Relaxed structures: F-43m InSb(111)A on Fm-3m HfO2(111)

4 cells of InSb(111)A on 7 of HfO2(111), with [1-10] along [2-31]; the film is strained by +2.1% and +2.1% in the plane and −1.2% along its normal. The learned potential PET-MAD placed the film on the substrate, for up to three pairs of terminations. DFT then relaxed up to 6 Å on each side of the interface, with the rest of the substrate held and the rest of the film rigid, and the same atoms of each slab alone.

The strained slab of F-43m InSb(111)A alone (24 In and 24 Sb atoms), relaxed in r2SCAN+rVV10:
48
Lattice="-1.7812 9.2553 0 -7.1247 -6.1702 0 0 0 34.56" pbc="T T F"
Sb -6.359 -3.951 6.594
In -3.722 -2.923 6.593
In -7.794 -1.512 6.593
Sb -2.363 -0.44 6.598
Sb -7.324 1.28 6.596
In -4.518 1.357 6.591
Sb -3.559 4.13 6.648
In -6.247 -3.619 9.452
In -2.672 -0.516 9.457
In -7.137 1.031 9.456
In -3.568 4.111 9.522
Sb -5.354 -1.036 10.382
Sb -1.787 2.048 10.403
Sb -6.246 3.593 10.403
Sb -2.677 6.689 10.402
In -5.362 -1.033 13.226
In -1.8 2.052 13.226
In -6.253 3.594 13.226
In -2.69 6.679 13.226
Sb -3.58 -3.09 14.116
Sb -0.018 -0.005 14.116
Sb -4.471 1.538 14.116
Sb -0.909 4.623 14.116
In -3.581 -3.09 16.949
In -0.018 -0.005 16.949
In -4.471 1.538 16.949
In -0.909 4.623 16.949
Sb -6.252 -3.604 17.839
Sb -2.69 -0.519 17.839
Sb -7.143 1.024 17.839
Sb -3.58 4.109 17.839
In -6.252 -3.604 20.672
In -2.69 -0.519 20.672
In -7.143 1.023 20.672
In -3.581 4.109 20.672
Sb -5.362 -1.033 21.562
Sb -1.799 2.052 21.562
Sb -6.252 3.594 21.562
Sb -2.69 6.68 21.562
In -5.371 -1.044 24.434
In -1.885 2.131 24.417
In -6.142 3.607 24.417
In -2.737 6.555 24.417
Sb -0.024 -0.016 25.021
Sb -3.599 -3.088 25.399
Sb -4.484 1.511 25.398
Sb -0.9 4.612 25.402
In -0.04 -0.006 27.957

The interface (49 Hf, 24 In, 98 O and 24 Sb atoms), relaxed in r2SCAN+rVV10:
195
Lattice="-1.7812 9.2553 0 -7.1247 -6.1702 0 0 0 56" pbc="T T F"
O -7.123 -4.114 6.988
O -5.342 -1.029 6.988
O -1.779 -1.029 6.988
O -7.123 2.056 6.988
O -3.56 2.056 6.988
O -5.342 5.142 6.988
O -1.779 5.141 6.988
Hf -5.346 -3.091 7.787
Hf -7.128 -0.006 7.787
Hf -3.565 -0.006 7.787
Hf -5.346 3.079 7.787
Hf -1.784 3.079 7.787
Hf -3.565 6.164 7.787
Hf -1.784 9.249 7.787
O -7.124 -2.058 8.519
O -3.561 -2.058 8.519
O -5.343 1.027 8.519
O -1.78 1.027 8.519
O -7.124 4.112 8.519
O -3.561 4.112 8.519
O -1.78 7.197 8.519
O -5.343 -3.087 9.921
O -7.125 -0.002 9.921
O -3.562 -0.002 9.921
O -5.343 3.083 9.921
O -1.781 3.083 9.921
O -3.562 6.168 9.921
O -1.781 9.254 9.921
Hf -7.131 -2.059 10.663
Hf -3.568 -2.059 10.663
Hf -5.35 1.026 10.663
Hf -1.787 1.026 10.663
Hf -7.131 4.111 10.663
Hf -3.568 4.111 10.663
Hf -1.787 7.197 10.663
O -7.125 -4.115 11.39
O -5.344 -1.03 11.39
O -1.781 -1.03 11.39
O -7.125 2.055 11.39
O -3.563 2.055 11.39
O -5.344 5.14 11.39
O -1.782 5.14 11.39
O -7.125 -2.057 12.858
O -3.562 -2.057 12.858
O -5.343 1.028 12.858
O -1.781 1.028 12.858
O -7.125 4.114 12.858
O -3.562 4.114 12.858
O -1.781 7.199 12.858
Hf -7.125 -4.114 13.585
Hf -5.343 -1.028 13.585
Hf -1.781 -1.028 13.585
Hf -7.125 2.057 13.585
Hf -3.562 2.057 13.585
Hf -5.343 5.142 13.585
Hf -1.781 5.142 13.585
O -5.343 -3.085 14.312
O -7.125 0 14.312
O -3.562 0 14.312
O 0 0 14.312
O -5.343 3.085 14.312
O -1.781 3.085 14.312
O -3.562 6.17 14.312
O -7.125 -4.114 15.767
O -5.343 -1.028 15.767
O -1.781 -1.028 15.767
O -7.125 2.057 15.767
O -3.562 2.057 15.767
O -5.343 5.142 15.767
O -1.781 5.142 15.767
Hf -5.343 -3.085 16.494
Hf -7.125 0 16.494
Hf -3.562 0 16.494
Hf 0 0 16.494
Hf -5.343 3.085 16.494
Hf -1.781 3.085 16.494
Hf -3.562 6.17 16.494
O -7.125 -2.057 17.221
O -3.562 -2.057 17.221
O -5.343 1.028 17.221
O -1.781 1.028 17.221
O -7.125 4.114 17.221
O -3.562 4.114 17.221
O -1.781 7.199 17.221
O -5.343 -3.085 18.675
O -7.125 0 18.675
O -3.562 0 18.675
O 0 0 18.675
O -5.343 3.085 18.675
O -1.781 3.085 18.675
O -3.562 6.17 18.675
Hf -7.125 -2.057 19.402
Hf -3.562 -2.057 19.402
Hf -5.343 1.028 19.402
Hf -1.781 1.028 19.402
Hf -7.125 4.114 19.402
Hf -3.562 4.114 19.402
Hf -1.781 7.199 19.402
O -7.125 -4.114 20.13
O -5.343 -1.028 20.13
O -1.781 -1.028 20.13
O -7.125 2.057 20.13
O -3.562 2.057 20.13
O -5.343 5.142 20.13
O -1.781 5.142 20.13
O -7.107 -2.081 21.577
O -3.562 -2.072 21.602
O -5.344 1.036 21.597
O -1.741 1.003 21.636
O -7.126 4.148 21.621
O -3.596 4.108 21.585
O -1.798 7.211 21.572
Hf -7.128 -4.094 22.337
Hf -1.777 -1.054 22.318
Hf -3.55 2.059 22.326
Hf -5.351 5.14 22.319
Hf -1.785 5.118 22.302
Hf -5.359 -0.992 22.356
Hf -7.106 2.025 22.357
O -7.185 -0.024 23.018
O -3.588 -0.017 23.042
O -1.775 3.107 23.026
O -5.355 -2.986 23.141
O -8.813 3.016 23.131
O -5.353 3.077 23.08
O -3.543 6.142 23.061
O -7.155 -4.136 24.444
O -1.812 -1.033 24.416
O -3.51 2.056 24.415
O -5.369 5.14 24.448
O -1.811 5.083 24.493
O -5.404 -0.83 24.599
O -6.976 1.909 24.618
Hf -5.369 -3.074 25.227
Hf -3.508 -0.008 25.191
Hf -8.869 3.054 25.211
Hf -5.281 3.129 25.222
Hf -3.618 6.167 25.181
Hf -7.326 -0.106 25.255
Hf -1.78 3.013 25.274
O -7.147 -2.146 25.992
O -3.587 -2.069 25.974
O -1.703 0.935 25.966
O -7.138 4.142 25.961
O -3.589 4.155 25.99
O -1.92 7.191 25.951
O -4.738 1.326 26.317
Sb -6.114 0.874 27.852
In -1.905 2.315 28.633
In -5.435 -1.184 29.795
In -6.538 3.087 29.821
Sb -6.475 -3.86 30.26
In -3.304 6.417 30.34
Sb -2.784 -0.345 30.392
Sb -3.83 3.671 30.515
Sb -7.638 0.571 30.746
In -6.397 -3.846 33.176
In -2.841 -0.75 33.259
In -3.75 3.881 33.349
In -7.311 0.788 33.516
Sb -4.633 1.3 34.223
Sb -1.07 4.386 34.223
Sb -5.523 5.928 34.223
Sb -1.961 9.013 34.223
In -4.633 1.3 37.056
In -1.071 4.385 37.056
In -5.523 5.928 37.056
In -1.961 9.013 37.056
Sb -5.523 -1.27 37.946
Sb -1.961 1.815 37.946
Sb -6.414 3.357 37.946
Sb -2.852 6.442 37.946
In -5.523 -1.271 40.778
In -1.961 1.814 40.778
In -6.414 3.357 40.778
In -2.852 6.442 40.778
Sb -6.414 -3.841 41.669
Sb -2.852 -0.756 41.669
Sb -7.304 0.786 41.669
Sb -3.742 3.871 41.669
In -6.414 -3.842 44.501
In -2.852 -0.757 44.501
In -7.305 0.786 44.501
In -3.742 3.871 44.501
Sb -1.069 4.385 45.34
Sb -4.644 1.316 45.4
Sb -5.527 5.907 45.401
Sb -1.94 9.016 45.4
In -3.52 -2.721 48.148
In -4.191 0.8 48.144
In -0.807 -0.371 48.151
In -1.064 4.38 48.163
Sb -5.59 -1.294 49.398
Sb -1.924 1.884 49.403
Sb -2.794 6.375 49.403

The strained slab of F-43m InSb(111)A alone (24 In and 24 Sb atoms), relaxed in r2SCAN+rVV10:
48
Lattice="-1.7812 9.2553 0 -7.1247 -6.1702 0 0 0 35.84" pbc="T T F"
Sb -7.237 0.33 6.797
In -5.75 -1.372 8.789
In -6.505 2.442 8.8
In -2.332 6.083 8.79
In -1.891 1.362 9.471
Sb -6.23 -4.278 9.606
Sb -2.822 -1.325 9.602
Sb -3.752 3.502 9.606
Sb -7.242 0.313 10.525
In -6.312 -4.31 12.546
In -2.801 -1.27 12.546
In -3.705 3.425 12.546
In -7.241 0.312 13.208
Sb -4.57 0.823 13.592
Sb -1.008 3.908 13.592
Sb -5.461 5.451 13.592
Sb -1.898 8.536 13.592
In -4.57 0.823 16.424
In -1.008 3.908 16.424
In -5.461 5.45 16.424
In -1.898 8.535 16.424
Sb -5.461 -1.748 17.315
Sb -1.898 1.337 17.315
Sb -6.351 2.88 17.315
Sb -2.789 5.965 17.315
In -5.461 -1.748 20.147
In -1.898 1.337 20.147
In -6.351 2.879 20.147
In -2.789 5.964 20.147
Sb -6.351 -4.319 21.038
Sb -2.789 -1.234 21.038
Sb -7.242 0.309 21.038
Sb -3.679 3.394 21.038
In -6.351 -4.319 23.87
In -2.789 -1.234 23.87
In -7.242 0.308 23.87
In -3.679 3.393 23.87
Sb -1.006 3.907 24.709
Sb -4.581 0.838 24.769
Sb -5.465 5.43 24.77
Sb -1.878 8.538 24.769
In -4.128 0.322 27.513
In -1.001 3.902 27.532
In -5.239 6.057 27.517
In -2.526 8.407 27.52
Sb -5.527 -1.772 28.767
Sb -1.861 1.407 28.772
Sb -2.731 5.897 28.773
